Relaxed surfaces of TiSc4N5 (C2/m)

Miller indices refer to the conventional cell with roughly a = 10.4 Å, b = 3.1 Å, c = 7.7 Å, beta = 119.5°. A slab's termination, or an adsorbate's site, needn't be the most stable one. Unless it was free, the lattice is the bulk crystal's, which may come from another functional.

A (31-2) slab with O added as an adsorbate (20 N, 1 O, 16 Sc and 4 Ti atoms), relaxed in r2SCAN with the first 20 atoms held:
41
Lattice="7.0082 0 0 -0.007 7.0126 0 0 0 21.6648" pbc="T T F"
N 3.503 3.509 6.238
N 2.014 0.679 6.274
Sc 4.241 1.401 6.293
N 6.329 2.035 6.342
Sc 1.385 2.779 6.287
Sc 5.612 4.232 6.31
N 0.664 4.986 6.272
Sc 2.764 5.616 6.277
N 4.994 6.351 6.274
Ti 6.994 0.014 6.472
N 6.998 0.033 8.424
N 2.803 5.607 8.447
Sc 2.118 0.707 8.478
N 4.26 1.419 8.45
Ti 6.295 2.138 8.489
N 1.344 2.789 8.452
Sc 3.507 3.501 8.459
N 5.618 4.153 8.496
Sc 0.693 4.889 8.485
Sc 4.897 6.29 8.494
N 4.932 6.224 10.63
N 2.113 0.7 10.714
Sc 4.224 1.381 10.732
N 6.292 2.143 10.652
Sc 1.394 2.803 10.72
N 3.565 3.524 10.722
N 0.629 4.892 10.719
Sc 2.83 5.614 10.741
Sc 6.98 6.997 10.73
Ti 5.582 4.255 10.779
N 5.6 4.208 12.734
N 6.997 0.01 12.873
Sc 2.112 0.692 12.929
N 4.226 1.383 12.902
Sc 6.309 2.076 12.896
N 1.399 2.809 12.905
Sc 3.503 3.521 12.929
Sc 0.69 4.925 12.922
N 2.79 5.609 12.885
Ti 4.897 6.333 13.237
O 4.952 6.156 14.868

A (31-2) slab with O added as an adsorbate (20 N, 1 O, 16 Sc and 4 Ti atoms), relaxed in r2SCAN with the first 20 atoms held:
41
Lattice="7.0082 0 0 -0.007 7.0126 0 0 0 21.6648" pbc="T T F"
N 3.503 3.509 6.238
N 2.014 0.679 6.274
Sc 4.241 1.401 6.293
N 6.329 2.035 6.342
Sc 1.385 2.779 6.287
Sc 5.612 4.232 6.31
N 0.664 4.986 6.272
Sc 2.764 5.616 6.277
N 4.994 6.351 6.274
Ti 6.994 0.014 6.472
N 6.998 0.033 8.424
N 2.803 5.607 8.447
Sc 2.118 0.707 8.478
N 4.26 1.419 8.45
Ti 6.295 2.138 8.489
N 1.344 2.789 8.452
Sc 3.507 3.501 8.459
N 5.618 4.153 8.496
Sc 0.693 4.889 8.485
Sc 4.897 6.29 8.494
N 6.284 2.17 10.567
Sc 0.01 0.03 10.722
N 2.075 0.699 10.725
Sc 4.21 1.434 10.697
N 3.579 3.507 10.676
N 0.68 4.888 10.72
Sc 2.79 5.562 10.726
N 4.917 6.264 10.713
Sc 1.397 2.799 10.797
Ti 5.584 4.128 10.755
N 5.634 4.334 12.63
Ti 4.89 6.336 12.684
N 4.21 1.158 12.76
Sc 2.12 0.68 12.926
Sc 0.681 4.892 12.909
N 2.901 5.618 12.916
N 6.893 6.954 12.914
N 1.4 2.788 12.984
Sc 3.621 3.485 13.239
Sc 6.171 2.108 13.31
O 4.908 2.85 14.576

A (31-2) slab (20 N, 16 Sc and 4 Ti atoms), relaxed in r2SCAN with the first 20 atoms held:
40
Lattice="7.0082 0 0 -0.007 7.0126 0 0 0 21.6648" pbc="T T F"
N 3.503 3.509 6.238
N 2.014 0.679 6.274
Sc 4.241 1.401 6.293
N 6.329 2.035 6.342
Sc 1.385 2.779 6.287
Sc 5.612 4.232 6.31
N 0.664 4.986 6.272
Sc 2.764 5.616 6.277
N 4.994 6.351 6.274
Ti 6.994 0.014 6.472
N 6.998 0.033 8.424
N 2.803 5.607 8.447
Sc 2.118 0.707 8.478
N 4.26 1.419 8.45
Ti 6.295 2.138 8.489
N 1.344 2.789 8.452
Sc 3.507 3.501 8.459
N 5.618 4.153 8.496
Sc 0.693 4.889 8.485
Sc 4.897 6.29 8.494
Sc 0.01 0.01 10.669
N 2.103 0.694 10.718
Sc 4.213 1.413 10.677
N 6.296 2.15 10.667
Sc 1.399 2.8 10.702
N 3.562 3.513 10.713
Ti 5.619 4.163 10.673
N 0.646 4.882 10.713
Sc 2.788 5.594 10.685
N 4.916 6.268 10.74
Ti 4.919 6.291 12.691
N 5.585 4.266 12.822
Sc 2.142 0.687 12.887
N 4.243 1.314 12.892
Sc 6.303 2.069 12.854
N 1.404 2.793 12.926
Sc 3.521 3.523 12.876
Sc 0.664 4.9 12.87
N 2.892 5.623 12.891
N 6.912 6.965 12.89

A (101) slab (20 N, 16 Sc and 4 Ti atoms), relaxed in r2SCAN:
40
Lattice="3.1339 0 0 0 15.6993 0 0 0 21.682" pbc="T T F"
Sc 1.567 1.574 7.539
N 0 3.154 7.519
N 0 12.428 7.538
Sc 1.567 14.107 7.533
N 0 15.671 7.493
Sc 1.567 4.722 7.569
N 0 6.318 7.608
Sc 1.567 7.876 7.581
N 0 9.514 7.552
Ti 1.567 10.979 7.721
Sc 0 0.022 9.716
Sc 0 3.156 9.738
N 1.567 4.79 9.715
Ti 0 6.285 9.726
N 1.567 7.779 9.722
N 1.567 10.977 9.677
Sc 0 12.58 9.743
N 1.567 14.128 9.696
N 1.567 1.587 9.757
Sc 0 9.369 9.762
Sc 1.567 4.701 11.944
N 0 6.269 11.925
Sc 1.567 10.975 11.939
Sc 1.567 14.186 11.92
N 0 0.077 11.96
Ti 1.567 1.571 11.956
N 0 3.066 11.967
Sc 1.567 7.834 11.966
N 0 9.427 11.986
N 0 12.578 12.005
Ti 0 12.577 13.961
N 1.567 1.538 14.074
Sc 0 3.134 14.113
Sc 0 6.282 14.143
Sc 0 9.448 14.149
N 1.567 11.128 14.144
N 1.567 14.041 14.13
Sc 0 15.679 14.101
N 1.567 4.702 14.163
N 1.567 7.885 14.189

A (101) slab with O added as an adsorbate (40 N, 1 O, 32 Sc and 8 Ti atoms), relaxed in r2SCAN with the first 40 atoms held:
81
Lattice="6.2678 0 0 0 15.6993 0 0 0 21.682" pbc="T T F"
N 0 15.671 6.243
N 3.134 15.671 6.243
Sc 1.567 1.574 6.289
Sc 4.701 1.574 6.289
N 0 3.154 6.269
N 3.134 3.154 6.269
Sc 1.567 4.722 6.319
Sc 4.701 4.722 6.319
Sc 1.567 7.876 6.331
Sc 4.701 7.876 6.331
N 0 9.514 6.302
N 3.134 9.514 6.302
N 0 12.428 6.288
N 3.134 12.428 6.288
Sc 1.567 14.107 6.283
Sc 4.701 14.107 6.283
N 0 6.318 6.358
N 3.134 6.318 6.358
Ti 1.567 10.979 6.471
Ti 4.701 10.979 6.471
N 1.567 10.977 8.427
N 4.701 10.977 8.427
N 1.567 14.128 8.446
N 4.701 14.128 8.446
Sc 0 0.022 8.466
Sc 3.134 0.022 8.466
N 1.567 1.587 8.507
N 4.701 1.587 8.507
Sc 0 3.156 8.488
Sc 3.134 3.156 8.488
N 1.567 4.79 8.465
N 4.701 4.79 8.465
Ti 0 6.285 8.476
Ti 3.134 6.285 8.476
N 1.567 7.779 8.472
N 4.701 7.779 8.472
Sc 0 9.369 8.512
Sc 3.134 9.369 8.512
Sc 0 12.58 8.493
Sc 3.134 12.58 8.493
N 0 12.577 10.61
N 0 0.067 10.726
N 3.134 0.083 10.705
Ti 1.572 1.569 10.723
Ti 4.696 1.569 10.723
N 0 3.062 10.713
N 3.134 3.06 10.717
Sc 1.567 4.709 10.69
Sc 4.701 4.709 10.69
N 0 6.27 10.668
N 3.134 6.273 10.671
Sc 1.569 7.849 10.722
Sc 4.699 7.849 10.722
N 3.134 9.43 10.722
Sc 1.532 11.016 10.737
Sc 4.735 11.016 10.737
Sc 1.531 14.133 10.707
Sc 4.736 14.133 10.707
N 0 9.439 10.751
N 3.134 12.576 10.778
N 1.561 1.547 12.798
N 4.707 1.547 12.798
Ti 3.134 12.559 12.757
Sc 0 3.141 12.86
Sc 3.134 3.139 12.864
N 1.569 4.701 12.905
N 4.699 4.701 12.905
Sc 0 6.283 12.892
Sc 3.134 6.287 12.894
N 1.558 7.876 12.932
N 4.71 7.876 12.932
Sc 0 9.434 12.939
Sc 3.134 9.469 12.913
N 1.63 11.096 12.897
N 4.638 11.096 12.897
N 1.614 14.083 12.876
N 4.654 14.083 12.876
Sc 3.134 15.649 12.866
Sc 0 15.675 12.881
Ti 0 12.577 13.295
O 0 12.59 14.932

A (101) slab with O added as an adsorbate (40 N, 1 O, 32 Sc and 8 Ti atoms), relaxed in r2SCAN with the first 40 atoms held:
81
Lattice="6.2678 0 0 0 15.6993 0 0 0 21.682" pbc="T T F"
N 0 15.671 6.243
N 3.134 15.671 6.243
Sc 1.567 1.574 6.289
Sc 4.701 1.574 6.289
N 0 3.154 6.269
N 3.134 3.154 6.269
Sc 1.567 4.722 6.319
Sc 4.701 4.722 6.319
Sc 1.567 7.876 6.331
Sc 4.701 7.876 6.331
N 0 9.514 6.302
N 3.134 9.514 6.302
N 0 12.428 6.288
N 3.134 12.428 6.288
Sc 1.567 14.107 6.283
Sc 4.701 14.107 6.283
N 0 6.318 6.358
N 3.134 6.318 6.358
Ti 1.567 10.979 6.471
Ti 4.701 10.979 6.471
N 1.567 10.977 8.427
N 4.701 10.977 8.427
N 1.567 14.128 8.446
N 4.701 14.128 8.446
Sc 0 0.022 8.466
Sc 3.134 0.022 8.466
N 1.567 1.587 8.507
N 4.701 1.587 8.507
Sc 0 3.156 8.488
Sc 3.134 3.156 8.488
N 1.567 4.79 8.465
N 4.701 4.79 8.465
Ti 0 6.285 8.476
Ti 3.134 6.285 8.476
N 1.567 7.779 8.472
N 4.701 7.779 8.472
Sc 0 9.369 8.512
Sc 3.134 9.369 8.512
Sc 0 12.58 8.493
Sc 3.134 12.58 8.493
N 3.136 0.083 10.732
N 6.265 0.083 10.732
N 3.152 3.075 10.717
N 6.25 3.075 10.717
Sc 1.567 4.71 10.69
Sc 4.701 4.699 10.695
N 0.002 6.269 10.661
N 3.132 6.269 10.661
Sc 1.567 7.835 10.707
Sc 4.701 7.835 10.706
N 0.001 9.423 10.725
N 3.133 9.423 10.725
Sc 1.567 10.962 10.678
Sc 4.701 10.969 10.686
N 3.146 12.573 10.746
N 6.255 12.573 10.746
Sc 1.567 14.201 10.702
Ti 4.701 1.531 10.835
Ti 1.567 1.551 10.788
Sc 4.701 14.226 10.75
N 1.567 1.703 12.66
Ti 0.004 12.555 12.706
Ti 3.126 12.555 12.706
N 4.701 1.56 12.837
N 1.567 13.872 12.769
Sc 0 3.166 12.871
Sc 3.133 3.166 12.871
N 1.567 4.726 12.897
N 4.701 4.728 12.897
Sc 0 6.296 12.89
Sc 3.133 6.295 12.89
N 1.567 7.877 12.929
N 4.701 7.877 12.926
Sc 3.136 9.443 12.896
Sc 6.267 9.443 12.896
N 1.568 11.082 12.878
N 4.701 11.075 12.875
N 4.702 13.97 12.937
Sc 0.129 15.658 13.206
Sc 3.006 15.658 13.206
O 1.568 0.019 14.528

A (101) slab (40 N, 32 Sc and 8 Ti atoms), relaxed in r2SCAN with the first 40 atoms held:
80
Lattice="6.2678 0 0 0 15.6993 0 0 0 21.682" pbc="T T F"
N 0 15.671 6.243
N 3.134 15.671 6.243
Sc 1.567 1.574 6.289
Sc 4.701 1.574 6.289
N 0 3.154 6.269
N 3.134 3.154 6.269
Sc 1.567 4.722 6.319
Sc 4.701 4.722 6.319
Sc 1.567 7.876 6.331
Sc 4.701 7.876 6.331
N 0 9.514 6.302
N 3.134 9.514 6.302
N 0 12.428 6.288
N 3.134 12.428 6.288
Sc 1.567 14.107 6.283
Sc 4.701 14.107 6.283
N 0 6.318 6.358
N 3.134 6.318 6.358
Ti 1.567 10.979 6.471
Ti 4.701 10.979 6.471
N 1.567 10.977 8.427
N 4.701 10.977 8.427
N 1.567 14.128 8.446
N 4.701 14.128 8.446
Sc 0 0.022 8.466
Sc 3.134 0.022 8.466
N 1.567 1.587 8.507
N 4.701 1.587 8.507
Sc 0 3.156 8.488
Sc 3.134 3.156 8.488
N 1.567 4.79 8.465
N 4.701 4.79 8.465
Ti 0 6.285 8.476
Ti 3.134 6.285 8.476
N 1.567 7.779 8.472
N 4.701 7.779 8.472
Sc 0 9.369 8.512
Sc 3.134 9.369 8.512
Sc 0 12.58 8.493
Sc 3.134 12.58 8.493
N 0 0.074 10.71
N 3.134 0.074 10.709
Ti 1.566 1.576 10.705
Ti 4.701 1.576 10.705
N 0 3.068 10.715
N 3.134 3.068 10.715
Sc 1.567 4.7 10.692
Sc 4.701 4.7 10.692
N 0 6.272 10.671
N 3.134 6.272 10.671
Sc 1.567 7.833 10.715
Sc 4.701 7.833 10.715
N 0 9.429 10.734
N 3.134 9.43 10.734
Sc 1.567 10.974 10.689
Sc 4.701 10.974 10.689
Sc 1.567 14.189 10.669
Sc 4.701 14.189 10.669
N 0 12.578 10.754
N 3.134 12.578 10.755
Ti 0 12.575 12.71
Ti 3.134 12.577 12.709
N 1.566 1.539 12.819
N 4.701 1.539 12.819
Sc 0 15.68 12.847
Sc 3.134 15.68 12.847
Sc 0 3.138 12.86
Sc 3.134 3.138 12.86
N 1.567 4.702 12.911
N 4.701 4.702 12.911
Sc 0 6.283 12.89
Sc 3.134 6.283 12.89
N 1.567 7.885 12.937
N 4.701 7.885 12.937
Sc 0 9.449 12.896
Sc 3.134 9.45 12.896
N 1.567 11.127 12.891
N 4.701 11.127 12.891
N 1.568 14.044 12.877
N 4.7 14.044 12.877
